Relaxed surfaces of BaCa2RuO5 (Immm)

Miller indices refer to the conventional cell with roughly a = 3.8 Å, b = 5.9 Å, c = 11.4 Å. A slab's termination, or an adsorbate's site, needn't be the most stable one. Unless it was free, the lattice is the bulk crystal's, which may come from another functional.

A (011) slab (4 Ba, 8 Ca, 20 O and 4 Ru atoms), relaxed in r2SCAN:
36
Lattice="6.567 0 0 2.2826 7.3993 0 0 0 26.0907" pbc="T T F"
Ba 2.691 7.281 8.059
O 2.668 0.978 8.614
O 3.857 5.093 8.632
Ca 4.369 2.677 9.392
Ca 5.634 6.345 9.569
O 6.513 1.791 9.764
O 7.808 5.927 9.861
O 2.349 3.323 10.283
Ru 1.862 1.462 10.421
Ru 3.01 5.123 10.438
O 3.711 6.951 10.702
O 4.864 4.442 11.024
O 3.725 0.987 11.092
Ca 5.891 0.237 11.57
Ca 7.018 3.904 11.557
O 1.108 1.777 12.307
O 2.28 5.265 12.328
Ba 3.682 2.916 12.996
Ba 4.869 6.602 13.099
O 5.161 0.342 13.788
O 6.271 4.253 13.767
Ca 6.944 1.881 14.525
Ca 8.1 5.615 14.538
O 2.544 1.132 15.003
O 3.688 5.076 15.071
O 4.84 2.568 15.394
Ru 4.407 0.657 15.674
Ru 5.541 4.395 15.657
O 6.203 6.195 15.812
O 7.31 3.591 16.234
O 6.323 0.328 16.331
Ca 2.917 3.173 16.526
Ca 4.182 6.841 16.703
O 3.6 1.14 17.481
O 4.694 4.425 17.463
Ba 5.86 2.237 18.036

A (011) slab (2 Ba, 4 Ca, 10 O and 2 Ru atoms, net moment 1.8 μB), relaxed in r2SCAN with the first 6 atoms held:
18
Lattice="3.8717 0 0 -1.9358 6.2752 0 0 0 25.4193" pbc="T T F"
O 1.936 3.295 10.996
Ca 1.936 5.523 11.564
O 1.936 0.652 12.374
Ba 0 2.683 13.045
O 1.936 4.714 13.717
Ca 0 6.118 14.526
Ba 0 0.377 8.049
O 1.936 2.106 8.438
Ca 0 3.425 9.524
O 0 5.625 9.699
O 0 1.311 10.415
Ru 1.936 1.339 10.434
O 1.936 2.093 15.039
O 0 3.955 15.497
Ru 1.936 4.057 15.687
O 1.936 5.968 16.05
Ca 0 1.92 16.69
O 1.936 3.219 17.343

A (012) slab (12 Ba, 24 Ca, 60 O and 12 Ru atoms), relaxed in r2SCAN:
108
Lattice="3.8717 0 0 0 32.1582 0 0 0 26.448" pbc="T T F"
Ca 1.936 1.269 8.038
Ca 1.936 17.348 8.038
O 0 0.035 8.147
O 0 11.577 8.123
O 0 16.115 8.147
O 0 27.656 8.123
O 1.936 3.605 8.205
O 0 5.573 8.179
O 1.936 19.684 8.205
O 0 21.652 8.179
Ba 1.936 13.539 8.276
Ba 1.936 29.618 8.276
Ru 1.936 5.513 8.364
Ru 1.936 21.592 8.364
O 1.936 7.537 8.503
Ca 1.936 9.831 8.55
O 1.936 23.617 8.503
Ca 1.936 25.91 8.55
Ca 0 7.266 9.828
Ca 0 23.345 9.828
O 0 9.559 10.007
O 0 25.638 10.007
Ru 0 11.575 10.149
Ru 0 27.654 10.149
O 1.936 1.357 10.248
Ba 0 3.466 10.209
O 1.936 11.568 10.151
O 0 13.619 10.2
O 1.936 17.436 10.248
Ba 0 19.545 10.209
O 1.936 27.647 10.151
O 0 29.698 10.2
O 1.936 5.549 10.289
O 1.936 21.628 10.289
Ca 0 15.9 10.489
Ca 0 31.979 10.489
Ca 1.936 13.167 11.931
Ca 1.936 29.246 11.931
O 1.936 15.445 12.122
O 1.936 31.524 12.122
O 0 7.366 12.16
Ba 1.936 9.465 12.208
O 0 11.67 12.2
O 0 23.446 12.16
Ba 1.936 25.544 12.208
O 0 27.749 12.2
O 0 1.386 12.26
Ru 1.936 1.387 12.275
O 0 17.465 12.26
Ru 1.936 17.467 12.275
O 1.936 3.411 12.406
O 1.936 19.49 12.406
Ca 1.936 5.721 12.548
Ca 1.936 21.8 12.548
Ca 0 3.064 13.9
Ca 0 19.143 13.9
O 0 5.374 14.042
O 0 21.453 14.042
Ru 0 7.398 14.173
O 1.936 7.399 14.188
O 1.936 13.194 14.248
Ba 0 15.399 14.24
Ru 0 23.477 14.173
O 1.936 23.478 14.188
O 1.936 29.274 14.248
Ba 0 31.478 14.24
O 1.936 1.419 14.288
O 0 9.419 14.326
O 1.936 17.498 14.288
O 0 25.498 14.326
Ca 0 11.697 14.517
Ca 0 27.776 14.517
Ca 1.936 8.964 15.959
Ca 1.936 25.044 15.959
O 0 3.236 16.159
Ba 1.936 5.319 16.239
O 0 7.428 16.2
O 1.936 11.245 16.248
O 0 19.315 16.159
Ba 1.936 21.398 16.239
O 0 23.507 16.2
O 1.936 27.324 16.248
O 0 13.296 16.297
Ru 1.936 13.289 16.299
O 0 29.375 16.297
Ru 1.936 29.368 16.299
O 1.936 15.305 16.441
O 1.936 31.384 16.441
Ca 1.936 1.519 16.62
Ca 1.936 17.598 16.62
O 0 1.247 17.945
Ca 0 15.033 17.898
O 0 17.327 17.945
Ca 0 31.112 17.898
Ru 0 3.272 18.084
Ru 0 19.351 18.084
O 0 5.18 18.243
Ba 0 11.325 18.172
O 0 21.259 18.243
Ba 0 27.404 18.172
O 1.936 3.212 18.269
O 1.936 8.75 18.301
O 1.936 13.287 18.325
O 1.936 19.291 18.269
O 1.936 24.829 18.301
O 1.936 29.366 18.325
Ca 0 7.516 18.41
Ca 0 23.595 18.41

A (100) slab (12 Ba, 24 Ca, 60 O and 12 Ru atoms), relaxed in r2SCAN:
108
Lattice="11.6055 0 0 -5.8024 11.1285 0 0 0 25.4792" pbc="T T F"
O 2.901 0 7.713
O 8.704 0 7.713
Ru 0 5.564 7.855
Ru 5.803 5.564 7.855
Ca 2.896 2.514 8.017
Ca 8.699 2.514 8.017
O -1.334 4.132 8.046
O 1.338 4.132 8.013
O 4.469 4.132 8.046
O 7.141 4.132 8.013
O -1.337 6.996 8.013
O 1.334 6.996 8.046
O 4.465 6.996 8.013
O 7.137 6.996 8.046
Ca -2.896 8.614 8.017
Ca 2.907 8.614 8.017
Ba 0 0 8.217
Ba 5.803 0 8.217
Ru 2.901 0 9.667
Ru 8.704 0 9.667
O 4.259 1.549 9.736
O 10.062 1.549 9.736
O 1.531 1.559 9.707
O 7.333 1.559 9.707
Ba -2.901 5.564 9.705
Ba 2.902 5.564 9.705
O -4.259 9.58 9.736
O -1.53 9.569 9.707
O 1.544 9.58 9.736
O 4.272 9.569 9.707
Ca 0.013 3.258 9.839
Ca 5.815 3.258 9.839
Ca -0.012 7.871 9.839
Ca 5.791 7.871 9.839
O 0 5.564 9.969
O 5.803 5.564 9.968
O 2.901 0 11.613
O 8.704 0 11.613
Ca 2.883 2.368 11.717
Ca 8.686 2.368 11.717
Ca -2.882 8.76 11.717
Ca 2.92 8.76 11.717
Ba 0 0 11.84
Ba 5.803 0 11.84
O -1.339 4.101 11.892
O 1.381 4.072 11.855
O 4.463 4.101 11.892
O 7.184 4.072 11.855
Ru 0 5.564 11.876
Ru 5.803 5.564 11.876
O 1.34 7.027 11.892
O 7.142 7.027 11.892
O -1.381 7.057 11.855
O 4.422 7.057 11.855
Ru 2.901 0 13.603
Ru 8.704 0 13.603
O 1.521 1.493 13.624
O 4.241 1.463 13.587
O 7.323 1.493 13.624
O 10.044 1.463 13.587
Ba -2.901 5.564 13.639
Ba 2.902 5.564 13.639
O -1.52 9.636 13.624
O 4.283 9.636 13.624
O -4.241 9.665 13.587
O 1.562 9.665 13.587
Ca 0.019 3.196 13.762
Ca 5.821 3.196 13.762
Ca -0.018 7.932 13.762
Ca 5.784 7.932 13.762
O 0 5.564 13.866
O 5.803 5.564 13.866
O 2.901 0 15.511
O 8.704 0 15.511
Ca 2.889 2.307 15.64
Ca 8.692 2.307 15.64
Ca -2.889 8.822 15.64
Ca 2.914 8.822 15.64
O -1.358 4.015 15.743
O 4.445 4.015 15.743
O 1.358 7.113 15.743
O 7.161 7.113 15.743
Ba 0 0 15.774
Ba 5.803 0 15.774
O 1.371 4.005 15.772
O 7.174 4.005 15.772
Ru 0 5.564 15.812
Ru 5.803 5.564 15.812
O -1.37 7.123 15.772
O 4.432 7.123 15.772
Ba -2.901 5.564 17.262
Ba 2.902 5.564 17.262
O 4.235 1.432 17.433
O 10.038 1.432 17.433
O -4.235 9.696 17.433
O 1.568 9.696 17.433
O 1.564 1.432 17.466
O 7.366 1.432 17.466
Ca 0.006 3.05 17.462
Ca 5.808 3.05 17.462
Ca -0.005 8.078 17.462
Ca 5.798 8.078 17.462
O -1.563 9.696 17.466
O 4.239 9.696 17.466
Ru 2.901 0 17.624
Ru 8.704 0 17.624
O 0 5.564 17.767
O 5.803 5.564 17.767

A (013) slab (8 Ba, 16 Ca, 40 O and 8 Ru atoms), relaxed in r2SCAN with the first 26 atoms held:
72
Lattice="7.7433 0 0 -1.9358 10.3308 0 0 0 28.3016" pbc="T T F"
O 1.936 5.504 12.064
O 5.807 5.504 12.064
Ca 1.936 7.719 12.681
Ca 5.807 7.719 12.681
O 0 9.34 12.678
O 3.872 9.34 12.678
Ba 0 1.105 13.107
Ba 3.872 1.105 13.107
O 1.936 3.201 13.537
O 5.807 3.201 13.537
Ca 0 4.821 13.534
Ca 3.872 4.821 13.534
O 0 7.037 14.151
O 3.872 7.037 14.151
Ru 0 8.991 14.67
O 1.936 8.991 14.67
Ru 3.872 8.991 14.67
O 5.807 8.991 14.67
O 1.936 0.615 15.189
O 5.807 0.615 15.189
Ca 1.936 2.83 15.806
Ca 5.807 2.83 15.806
O 0 4.451 15.804
O 3.872 4.451 15.804
Ba 1.936 6.547 16.233
Ba 5.807 6.547 16.233
O 5.808 6.676 8.047
O 0.078 8.405 8.331
O 3.791 8.397 8.342
Ru 5.807 8.436 8.513
Ru 1.933 8.682 8.558
O -0.001 0.036 9.057
O 3.87 0.109 9.266
O 1.959 3.926 9.543
Ca -0.005 2.228 9.589
Ca 3.857 2.306 9.619
O 5.785 3.834 9.583
Ba -0.061 5.869 9.823
Ba 3.936 5.89 9.839
O 1.931 7.963 10.362
O 5.809 8.099 10.439
Ca -0.058 9.76 10.424
Ca 3.926 9.756 10.426
O 1.894 1.625 11.025
O 5.852 1.59 11.064
Ru 5.814 3.548 11.549
O 0 3.579 11.512
Ru 1.929 3.581 11.537
O 3.87 3.513 11.565
O -0.035 8.62 16.65
Ca 5.794 10.291 16.624
O 3.907 8.627 16.662
Ca 1.964 10.162 16.75
O -0.102 2.177 17.241
O 3.996 2.098 17.325
Ru 0.002 4.095 17.798
Ru 3.887 4.079 17.808
O 5.817 4.268 17.764
O 1.945 3.815 17.857
O 0.236 6.02 18.376
O 3.651 6.018 18.353
O 5.816 10.103 18.872
Ca -0.227 8.362 18.962
Ca 4.103 8.387 18.974
O 1.89 9.713 19.024
Ba 1.982 1.546 19.259
Ba 5.887 1.69 19.271
Ca 1.949 5.098 19.687
O 0.006 3.653 19.794
O 3.891 3.676 19.795
Ca 5.809 5.317 19.801
O 5.801 7.403 19.993
